Relaxed surfaces of Fe3PdB2 (P-1)

Miller indices refer to the conventional cell with roughly a = 4.1 Å, b = 4.1 Å, c = 7.3 Å, alpha = 81.8°, beta = 81.8°, gamma = 90.3°. A slab's termination, or an adsorbate's site, needn't be the most stable one. Unless it was free, the lattice is the bulk crystal's, which may come from another functional.

A (001) slab (4 B, 6 Fe and 2 Pd atoms, net moment 14.9 μB), relaxed in r2SCAN:
12
Lattice="4.1317 0 0 -0.0231 4.1421 0 0 0 19.7113" pbc="T T F"
Pd 0.523 1.557 7.112
Fe 2.56 3.644 7.263
Fe 2.585 1.551 8.737
Fe 0.516 3.631 8.736
B 0.531 1.549 9.319
B 2.564 3.641 9.404
B 3.621 2.587 10.307
B 1.546 0.536 10.392
Fe 3.623 0.534 10.974
Fe 1.537 2.596 10.975
Fe 3.624 2.583 12.448
Pd 1.554 0.528 12.599

A (001) slab with O added as an adsorbate (8 B, 12 Fe, 1 O and 4 Pd atoms, net moment 30.1 μB), relaxed in r2SCAN with the first 12 atoms held:
25
Lattice="4.1086 4.1421 0 -4.1547 4.1421 0 0 0 19.7113" pbc="T T F"
Pd 0.523 1.557 5.862
Pd 0.5 5.699 5.862
Fe -1.571 3.644 6.013
Fe 2.56 3.644 6.013
Fe -1.547 1.551 7.487
Fe -3.615 3.631 7.486
Fe 0.516 3.631 7.486
Fe -1.57 5.693 7.487
B 0.531 1.549 8.069
B 0.507 5.691 8.069
B -1.568 3.641 8.154
B 2.564 3.641 8.154
B -0.502 2.594 9.073
B -2.599 4.698 9.144
B 1.516 4.659 9.14
B -0.543 6.723 9.074
Fe -0.506 0.537 9.708
Fe -2.593 2.59 9.722
Fe 1.535 2.594 9.687
Fe -0.531 4.681 9.716
Fe -0.628 2.593 11.26
Fe -0.411 6.716 11.258
Pd 1.537 4.476 11.366
Pd -2.604 4.862 11.377
O -2.572 2.6 11.814
